Relaxed structures from a DFT study of an interstitial N2 molecule in amorphous In-Zn oxide (In:Zn = 1:2)

They can include metastable forms and reference structures, such as a clean host or a free molecule. Learned potentials proposed many of the starting structures, and made any amorphous part.

A periodic cell (In24N2O84Zn48), relaxed in r2SCAN:
158
Lattice="12.4829 0 0 0 12.4829 0 0 0 12.4829" pbc="T T T"
Zn 2.467 0.057 0.048
O 12.284 11.891 0.235
In 4.895 7.967 0.279
O 8.077 3.741 0.612
O 2.323 4.576 0.616
In 8.429 9.015 0.622
O 11.592 2.947 0.652
O 8.963 6.825 0.72
O 11.356 8.516 0.835
O 7.482 11.162 0.846
Zn 5.575 11.48 0.795
Zn 11.465 1 0.901
O 2.842 7.805 0.923
O 9.454 0.916 0.961
O 2.171 1.673 1.038
O 5.03 2.819 1.127
O 5.716 6.063 1.078
O 2.291 10.826 1.054
Zn 9.698 2.941 1.297
Zn 4.223 4.614 1.393
O 11.366 5.733 1.357
In 0.447 4.436 1.558
O 5.13 9.683 1.669
Zn 6.783 3.098 1.98
Zn 3.75 1.702 2.172
In 0.561 11.37 2.21
Zn 12.306 7.742 2.281
O 4.723 12.478 2.421
In 8.315 12.195 2.461
In 9.598 6.033 2.641
O 12.247 0.769 2.737
O 8.433 8.983 2.69
Zn 2.808 7.305 2.804
In 3.562 10.688 2.781
O 1.075 6.409 2.877
O 9.716 3.894 3.012
O 7.439 1.517 3.114
O 3.768 5.603 3.099
Zn 5.791 6.074 3.112
Zn 6.561 9.452 3.061
O 12.416 9.637 3.223
O 10.041 11.383 3.181
O 6.241 4.24 3.445
Zn 1.196 1.776 3.509
O 0.593 3.745 3.497
O 10.89 7.349 3.728
In 10.26 9.401 3.707
O 2.031 11.815 3.674
O 3.022 2.455 3.84
Zn 5.824 0.586 3.947
O 5.747 7.852 3.926
O 2.985 8.939 3.898
O 6.773 11.259 3.933
Zn 11.031 0.199 4.15
Zn 8.715 2.581 4.152
Zn 11.28 3.568 4.199
O 8.388 6.19 4.318
In 2.604 4.476 4.385
Zn 0.136 6.026 4.513
Zn 1.176 9.203 4.684
O 10.475 1.937 4.856
Zn 7.147 7.348 5.194
Zn 4.365 8.424 5.248
In 5.907 3.742 5.405
O 5.301 1.627 5.501
O 10.985 5.032 5.53
Zn 1.367 12.098 5.478
O 1.023 1.656 5.605
O 0.465 7.659 5.67
O 7.915 3.135 5.83
Zn 11.016 7.41 5.848
Zn 6.602 10.778 5.777
N 9.074 11.908 5.79
O 11.837 12.061 5.827
O 1.331 5.106 5.937
O 10.451 9.322 5.851
In 3.08 1.935 6.014
O 3.895 3.959 6.081
In 8.824 5.146 6.111
O 7.219 8.988 6.232
O 6.638 5.65 6.276
O 1.267 10.264 6.323
O 3.76 7.037 6.42
O 4.759 9.927 6.542
O 3.215 12.371 6.519
In 11.6 1.501 6.672
N 9.356 11.385 6.711
Zn 11.822 10.398 6.836
Zn 5.054 0.232 6.984
Zn 7.898 1.51 6.952
Zn 8.942 8.801 7.04
Zn 12.196 4.778 7.057
In 1.793 6.887 7.1
O 9.615 6.965 7.107
O 6.904 12.247 7.097
Zn 5.256 6.32 7.396
In 2.958 10.413 7.481
O 9.753 1.391 7.663
O 11.896 3.175 7.98
Zn 3.315 4.257 7.977
Zn 6.129 9.424 7.99
O 2.627 2.427 8.16
O 8.87 4.692 8.208
O 12.284 6.395 8.35
O 2.103 8.535 8.539
Zn 9.382 2.981 8.743
O 5.226 4.605 8.662
O 5.033 0.95 8.833
O 7.455 2.124 8.814
O 2.491 5.756 8.846
O 5.53 7.682 8.827
O 8.241 9.123 8.824
O 11.709 10.175 8.802
O 12.149 0.523 8.944
Zn 5.65 2.746 9.02
In 9.979 6.33 9.111
In 0.83 2.266 9.224
Zn 7.176 5.005 9.178
O 2.767 11.358 9.31
In 6.938 0.022 9.406
Zn 10.285 0.719 9.466
O 5.932 10.672 9.477
Zn 3.33 0.983 9.605
In 0.213 8.35 9.609
In 3.606 7.517 9.677
In 9.791 9.98 9.849
Zn 0.67 5.401 9.893
In 0.759 11.568 10.012
O 8.957 11.954 10.009
Zn 7.102 8.077 10.056
O 8.08 6.392 10.241
O 10.669 8.026 10.26
Zn 4.337 10.83 10.508
O 9.831 2.384 10.573
O 10.889 5.284 10.703
O 1.75 0.876 10.763
O 0.766 3.646 10.755
Zn 4.682 4.56 10.765
O 3.963 2.761 10.869
O 6.638 4.165 10.915
O 0.67 9.807 11.132
O 0.77 6.91 11.18
O 3.81 9.063 11.168
Zn 11.255 3.503 11.298
O 4.067 6.274 11.306
O 6.973 0.977 11.421
Zn 7.962 2.665 11.351
O 9.645 10.252 11.932
O 4.379 12.237 11.93
Zn 5.195 1.65 11.969
Zn 2.249 2.865 11.959
O 6.823 8.247 11.968
Zn 8.609 12.231 12.009
In 11.021 6.846 12.097
Zn 2.275 6.319 12.244
In 7.439 5.697 12.252
Zn 2.176 9.324 12.295
Zn 11.557 10.156 12.414

A periodic cell (In24N2O84Zn48), relaxed in HSE06:
158
Lattice="12.4829 0 0 0 12.4829 0 0 0 12.4829" pbc="T T T"
Zn 2.464 0.043 0.018
In 4.896 7.972 0.261
O 12.259 11.873 0.306
O 8.068 3.738 0.616
O 2.293 4.582 0.612
In 8.424 9.011 0.617
O 11.597 2.955 0.657
O 8.942 6.82 0.735
O 11.377 8.501 0.794
Zn 5.569 11.476 0.806
Zn 11.462 1.004 0.936
O 2.858 7.813 0.904
O 7.482 11.178 0.857
O 9.451 0.921 0.97
O 2.183 1.661 0.998
O 5.016 2.812 1.135
O 5.705 6.062 1.056
O 2.287 10.826 1.052
Zn 9.701 2.958 1.298
O 11.336 5.722 1.349
Zn 4.202 4.603 1.391
In 0.43 4.461 1.565
O 5.124 9.676 1.668
Zn 6.766 3.099 1.989
Zn 3.723 1.684 2.168
In 0.572 11.378 2.223
Zn 12.275 7.773 2.287
O 4.706 12.465 2.432
In 8.312 12.207 2.459
In 9.594 6.044 2.65
O 8.441 9.002 2.672
O 12.257 0.767 2.766
O 1.052 6.433 2.843
Zn 2.791 7.303 2.778
In 3.554 10.673 2.764
O 9.704 3.908 3.014
O 7.443 1.52 3.119
O 3.743 5.597 3.091
Zn 5.762 6.08 3.09
Zn 6.565 9.457 3.052
O 12.387 9.66 3.224
O 9.989 11.403 3.253
O 0.578 3.784 3.5
O 6.23 4.254 3.452
Zn 1.156 1.818 3.553
O 10.868 7.376 3.712
In 10.241 9.423 3.724
O 2.032 11.763 3.684
O 3.002 2.461 3.837
Zn 5.827 0.579 3.943
O 5.756 7.849 3.924
O 2.983 8.93 3.883
O 6.774 11.26 3.935
Zn 11.032 0.206 4.171
Zn 8.716 2.589 4.158
Zn 11.258 3.597 4.208
O 8.416 6.197 4.343
In 2.622 4.469 4.394
Zn 0.174 6.034 4.505
Zn 1.172 9.207 4.67
O 10.482 1.953 4.867
Zn 7.14 7.338 5.193
Zn 4.359 8.418 5.234
In 5.915 3.744 5.401
O 5.297 1.637 5.492
O 10.989 5.063 5.533
Zn 1.371 12.1 5.479
O 1.034 1.652 5.615
O 0.466 7.657 5.667
O 7.914 3.151 5.832
Zn 11.003 7.397 5.823
Zn 6.627 10.774 5.776
O 11.841 12.07 5.85
O 1.354 5.119 5.921
O 10.444 9.312 5.852
N 9.121 11.863 5.933
In 3.088 1.929 6.003
O 3.906 3.946 6.07
In 8.821 5.154 6.128
O 7.222 8.982 6.243
O 6.635 5.646 6.278
O 1.276 10.261 6.318
O 3.752 7.045 6.422
O 4.76 9.922 6.532
O 3.229 12.377 6.512
In 11.599 1.506 6.673
Zn 11.831 10.38 6.826
N 9.376 11.353 6.859
Zn 5.066 0.259 6.993
Zn 7.905 1.52 6.956
Zn 12.207 4.789 7.047
In 1.793 6.892 7.098
O 9.628 6.951 7.126
Zn 8.938 8.771 7.053
O 6.911 12.255 7.084
Zn 5.244 6.313 7.392
In 2.97 10.413 7.447
O 9.762 1.421 7.668
O 11.95 3.165 7.946
Zn 3.323 4.243 7.971
Zn 6.122 9.411 7.984
O 2.635 2.413 8.152
O 8.867 4.703 8.218
O 12.301 6.389 8.347
O 2.097 8.524 8.54
O 5.232 4.593 8.661
O 5.048 0.938 8.847
O 7.454 2.115 8.816
Zn 9.352 2.987 8.76
O 2.507 5.757 8.827
O 5.525 7.676 8.83
O 8.261 9.104 8.844
O 11.713 10.162 8.802
O 12.152 0.52 8.939
Zn 5.655 2.735 9.077
In 9.973 6.332 9.126
In 0.841 2.248 9.208
Zn 7.174 5.015 9.187
O 2.78 11.335 9.271
In 6.951 0.018 9.403
Zn 10.285 0.731 9.464
O 5.951 10.677 9.459
Zn 3.333 0.973 9.584
In 0.217 8.343 9.616
In 3.603 7.521 9.666
In 9.798 9.975 9.849
Zn 0.689 5.399 9.881
In 0.778 11.544 9.934
O 8.969 11.949 10.011
Zn 7.101 8.073 10.065
O 8.077 6.387 10.268
O 10.681 8.02 10.253
Zn 4.355 10.826 10.487
O 9.836 2.392 10.575
O 1.747 0.836 10.723
O 0.768 3.629 10.724
Zn 4.687 4.577 10.749
O 10.882 5.29 10.708
O 3.971 2.77 10.859
O 6.638 4.162 10.916
O 0.675 9.832 11.109
O 0.778 6.907 11.165
O 3.815 9.061 11.152
Zn 11.269 3.507 11.295
O 4.059 6.285 11.289
O 6.97 0.978 11.41
Zn 7.964 2.658 11.363
Zn 2.248 2.873 11.947
O 9.634 10.229 11.922
O 4.386 12.225 11.92
Zn 5.183 1.643 11.97
O 6.815 8.277 11.975
Zn 8.601 12.23 12.012
In 11.017 6.838 12.095
Zn 2.281 6.327 12.239
In 7.441 5.678 12.264
Zn 2.185 9.34 12.278
Zn 11.554 10.156 12.397
